Relaxed structures from a DFT study of the aqueous equilibrium [Sc(H2O)7]³⁺ ⇌ [Sc(OH)(H2O)5]²⁺ + H2O + H⁺

They can include metastable forms and fragments. Learned potentials proposed many of the starting structures.

A dissolved species (16 H, 8 O and 1 Sc atoms, charge +3, singlet), relaxed in B3LYP-D4 in a continuum of water:
25
pbc="F F F"
Sc 0.011 0.049 -0.028
O 0.285 -1.912 0.972
O -2.039 0.675 0.553
O 0.435 2.226 0.133
O 2.174 0.239 0.553
O 1.225 -0.896 -1.636
O -1.47 -1.344 -1.019
O 0.077 0.394 2.22
O -0.658 1.068 -1.915
H 1.057 -2.037 1.548
H 0.188 -2.73 0.46
H -2.664 0.912 -0.152
H -2.151 1.341 1.251
H -0.309 2.849 0.119
H 1.05 2.543 0.814
H 2.335 0.219 1.511
H 2.862 -0.312 0.147
H 0.829 -1.036 -2.512
H 1.719 -1.707 -1.429
H -1.122 -2.124 -1.481
H -2.215 -1.661 -0.482
H -0.134 1.281 2.554
H -0.414 -0.228 2.782
H -1.027 0.508 -2.616
H -0.045 1.685 -2.348

A dissolved species (14 H, 7 O and 1 Sc atoms, charge +3, singlet), relaxed in B3LYP-D4 in a continuum of water:
22
pbc="F F F"
Sc 0.118 -0.033 0.076
O -0.857 -0.292 -1.892
O -1.464 -1.37 0.687
O 0.708 1.299 1.71
O -1.522 1.423 0.156
O 1.162 -1.31 1.53
O 1.215 1.51 -0.992
O 1.47 -1.303 -1.065
H -1.289 -2.291 0.941
H -1.82 1.779 1.009
H 0.466 1.095 2.629
H 0.885 2.424 -1.006
H 0.987 -1.222 2.482
H 2.393 -1.449 -0.797
H -0.919 0.476 -2.484
H 0.592 2.259 1.606
H 1.582 1.33 -1.873
H -2.316 1.298 -0.389
H 1.456 -1.265 -2.036
H -2.355 -1.341 0.302
H -1.711 -0.751 -1.948
H 1.22 -2.265 1.355

A dissolved species (12 H, 6 O and 1 Sc atoms, charge +3, singlet), relaxed in B3LYP-D4 in a continuum of water:
19
pbc="F F F"
Sc 0.001 0.006 0.003
O 0.623 1.151 -1.668
O -0.553 1.787 1.005
O -0.618 -1.139 1.673
O 0.555 -1.773 -1.007
O 1.945 0.167 0.828
O -1.947 -0.152 -0.817
H 1.53 1.46 -1.833
H 0.092 1.34 -2.46
H -0.965 1.844 1.884
H -0.489 2.688 0.644
H -1.51 -1.497 1.818
H -0.067 -1.39 2.434
H 0.947 -1.828 -1.895
H 0.471 -2.676 -0.659
H 2.251 0.865 1.431
H 2.67 -0.472 0.715
H -2.679 0.473 -0.683
H -2.258 -0.855 -1.413

A dissolved species (16 H, 8 O and 1 Sc atoms, charge +3, singlet), relaxed in B3LYP-D4 in a continuum of water:
25
pbc="F F F"
Sc 0.011 0.046 0.038
O -2.103 -0.465 -0.574
O 1.333 -0.079 1.839
O -0.921 2.052 -0.305
O 1.764 -1.174 -0.697
O -1.245 0.503 1.83
O -0.428 -2.041 0.663
O 1.666 1.521 -0.258
O 0.024 0.084 -2.188
H -2.254 -1.333 -0.984
H -2.585 0.176 -1.121
H 1.319 -0.879 2.39
H 2.264 0.183 1.755
H -1.023 2.382 -1.212
H -1.744 2.267 0.163
H 2.269 -1.685 -0.045
H 1.611 -1.772 -1.447
H -0.908 0.293 2.715
H -2.169 0.205 1.804
H -1.178 -2.183 1.265
H 0.297 -2.595 0.996
H 1.461 2.393 -0.633
H 2.466 1.203 -0.708
H -0.741 0.455 -2.657
H 0.813 0.44 -2.629

A dissolved species with 12 outer waters (40 H, 20 O and 1 Sc atoms, charge +3, singlet), relaxed in B3LYP-D4 in a continuum of water:
61
pbc="F F F"
Sc -0.457 -0.304 0.123
O -0.294 -2.115 1.362
O -2.609 0.169 0.426
O -0.194 1.868 0.025
O 1.679 0.021 0.939
O 0.977 -1.422 -1.26
O -1.714 -1.914 -0.94
O -0.638 0.393 2.285
O -0.944 0.449 -2.011
H 0.472 -2.162 1.981
H -0.381 -2.996 0.927
H -3.083 0.511 -0.368
H -2.791 0.836 1.13
H -0.958 2.482 -0.104
H 0.472 2.332 0.578
H 1.887 -0.573 1.698
H 2.413 -0.072 0.286
H 0.598 -1.614 -2.152
H 1.819 -0.931 -1.428
H -1.413 -2.847 -0.833
H -2.631 -1.897 -0.628
H -1.279 1.112 2.462
H -0.581 -0.155 3.098
H -0.898 -0.269 -2.679
H -0.305 1.143 -2.335
O -3.436 1.488 -1.82
H -2.574 1.137 -2.15
H -4.091 1.345 -2.519
O 0.782 2.234 -3.042
H 1.525 2.467 -2.437
H 0.345 3.075 -3.241
O -0.241 -0.96 4.676
H -0.827 -1.681 4.959
H -0.18 -0.366 5.441
O -0.281 -1.679 -3.677
H 0.201 -1.529 -4.505
H -0.843 -2.454 -3.838
O 2.064 2.726 1.274
H 2.275 3.187 2.1
H 2.118 1.763 1.458
O -2.696 2.241 2.209
H -3.452 2.473 2.769
H -2.685 2.882 1.461
O -2.393 3.452 -0.232
H -2.344 4.358 -0.573
H -2.91 2.93 -0.889
O 1.979 -4.032 -0.936
H 1.745 -3.078 -0.981
H 2.572 -4.11 -0.173
O 1.803 -1.728 3.035
H 2.469 -2.36 3.344
H 1.243 -1.489 3.808
O 3.265 0.002 -1.26
H 3.28 0.983 -1.387
H 4.173 -0.318 -1.37
O 2.923 2.696 -1.349
H 2.709 2.871 -0.403
H 3.615 3.329 -1.594
O -0.617 -4.298 -0.224
H 0.324 -4.433 -0.5
H -0.989 -5.167 -0.014

A dissolved species with 12 outer waters (40 H, 20 O and 1 Sc atoms, charge +3, singlet), relaxed in B3LYP-D4 in a continuum of water:
61
pbc="F F F"
Sc -0.029 -0.04 0.018
O 0.324 -2.149 0.88
O -2.145 0.547 0.404
O 0.455 2.068 0.236
O 2.126 0.152 0.95
O 1.339 -0.817 -1.524
O -1.369 -1.518 -1.109
O -0.273 0.04 2.247
O -0.674 1.119 -1.844
H 1.096 -2.253 1.483
H 0.398 -2.854 0.197
H -2.663 0.736 -0.392
H -2.309 1.311 1.019
H -0.208 2.775 0.011
H 0.994 2.396 0.988
H 2.39 -0.612 1.512
H 2.848 0.265 0.292
H 1.066 -0.846 -2.475
H 2.262 -0.477 -1.523
H -0.896 -2.35 -1.338
H -2.174 -1.815 -0.598
H -0.377 0.887 2.74
H -0.949 -0.58 2.59
H -1.205 0.635 -2.51
H 0.084 1.496 -2.354
O -1.966 -0.598 -3.617
H -2.007 -1.117 -2.783
H -2.85 -0.622 -4.013
O 0.155 -3.81 -1.291
H 0.9 -3.872 -1.909
H -0.234 -4.698 -1.257
O -1.367 4.004 -0.161
H -1.94 3.673 0.569
H -1.885 3.873 -0.969
O -0.34 2.431 3.584
H 0.584 2.626 3.304
H -0.332 2.388 4.552
O -3.473 -2.429 0.297
H -3.065 -2.388 1.194
H -4.215 -1.805 0.325
O 2.115 2.517 2.407
H 2.897 3.083 2.332
H 2.372 1.631 2.068
O 2.531 -2.089 2.484
H 2.428 -2.024 3.447
H 3.278 -2.691 2.339
O -2.521 2.711 1.969
H -1.8 2.707 2.643
H -3.348 2.868 2.447
O 3.827 0.298 -1.197
H 4.022 1.151 -1.616
H 4.65 -0.214 -1.246
O 0.705 -0.741 -4.166
H 1.022 -1.427 -4.772
H -0.279 -0.773 -4.194
O -1.887 -2.245 2.533
H -1.096 -2.471 1.993
H -1.893 -2.87 3.274
O 1.366 1.895 -3.507
H 1.307 0.997 -3.902
H 2.227 1.914 -3.063

A dissolved species with 12 outer waters (38 H, 19 O and 1 Sc atoms, charge +3, singlet), relaxed in B3LYP-D4 in a continuum of water:
58
pbc="F F F"
Sc 0.429 -0.414 -0.136
O -0.567 -0.642 -2.116
O -1.08 -1.85 0.358
O 0.824 0.854 1.573
O -1.356 0.966 -0.146
O 1.539 -1.65 1.305
O 1.598 1.136 -1.078
O 1.749 -1.743 -1.267
H -1.1 -2.496 1.128
H -1.592 1.431 0.707
H 0.843 0.465 2.479
H 1.441 2.097 -0.892
H 1.443 -1.437 2.265
H 2.575 -2.02 -0.843
H -0.654 0.1 -2.772
H 0.686 1.832 1.665
H 1.786 1.09 -2.051
H -2.169 0.469 -0.398
H 1.928 -1.698 -2.254
H -2.001 -1.678 0.061
H -0.376 -1.439 -2.633
H 1.533 -2.636 1.237
O 1.444 -4.374 1.33
H 2.158 -4.807 1.824
H 1.385 -4.856 0.49
O -3.433 -0.788 -0.599
H -3.732 -1.018 -1.493
H -4.239 -0.732 -0.062
O -2.032 2.321 2.062
H -2.791 2.899 1.886
H -1.25 2.917 2.09
O 1.025 3.777 -0.77
H 1.575 4.436 -1.221
H 0.16 3.747 -1.251
O -1.356 3.127 -1.871
H -1.443 2.377 -1.232
H -2.168 3.649 -1.786
O 0.425 3.507 1.836
H 0.697 3.788 0.926
H 0.993 3.982 2.46
O -0.756 1.412 -3.865
H -1.077 2.147 -3.285
H -1.365 1.356 -4.617
O -1.083 -3.613 2.303
H -0.194 -3.993 2.142
H -1.038 -3.163 3.175
O 2.282 -1.574 -3.84
H 2.171 -0.6 -3.969
H 1.625 -1.99 -4.419
O 1.042 -0.685 3.778
H 1.716 -0.561 4.463
H 0.29 -1.168 4.201
O 1.92 1.113 -3.77
H 2.471 1.783 -4.203
H 0.98 1.333 -3.983
O -1.062 -2.157 4.707
H -0.924 -2.656 5.528
H -1.892 -1.672 4.844

A dissolved species with 12 outer waters (38 H, 19 O and 1 Sc atoms, charge +3, singlet), relaxed in B3LYP-D4 in a continuum of water:
58
pbc="F F F"
Sc -0.295 -0.174 0.997
O -0.811 -0.306 -1.158
O -1.588 -1.931 0.988
O -0.161 1.331 2.648
O -2.23 0.926 0.916
O 0.241 -1.242 2.858
O 0.981 1.359 0.212
O 1.407 -1.408 0.352
H -1.114 -2.775 1.16
H -2.497 1.272 1.784
H 0.701 1.241 3.118
H 0.776 2.296 0.439
H 1.025 -0.843 3.308
H 2.271 -1.083 0.729
H -0.791 0.519 -1.705
H -0.197 2.26 2.321
H 1.4 1.332 -0.69
H -2.195 1.727 0.312
H 1.546 -1.482 -0.624
H -2.163 -2.063 0.187
H -1.645 -0.799 -1.374
H 0.42 -2.198 2.739
O -3.833 -3.837 -2.93
H -3.717 -3.638 -3.873
H -3.35 -4.668 -2.796
O -3 -1.826 -1.265
H -3.297 -2.543 -1.875
H -3.789 -1.299 -0.994
O 3.661 -0.336 1.372
H 4.404 -0.933 1.548
H 3.998 0.323 0.717
O 0.384 -3.71 1.653
H 0.647 -4.639 1.731
H 1.01 -3.285 1.034
O 4.493 1.475 -0.558
H 4.594 2.374 -0.205
H 5.363 1.256 -0.929
O -0.086 3.647 1.194
H -0.833 3.688 0.553
H 0.238 4.551 1.318
O -0.483 1.961 -2.642
H 0.497 1.959 -2.628
H -0.74 1.957 -3.577
O -1.996 3.057 -0.651
H -2.781 3.525 -0.971
H -1.487 2.774 -1.449
O 2.22 1.278 -2.162
H 3.105 1.383 -1.747
H 2.135 0.323 -2.374
O 1.465 -1.385 -2.358
H 0.511 -1.184 -2.253
H 1.527 -2.145 -2.957
O -4.736 -0.106 -0.057
H -3.926 0.299 0.319
H -5.146 0.597 -0.584
O 2.236 0.413 3.602
H 2.869 0.234 2.864
H 2.761 0.5 4.411
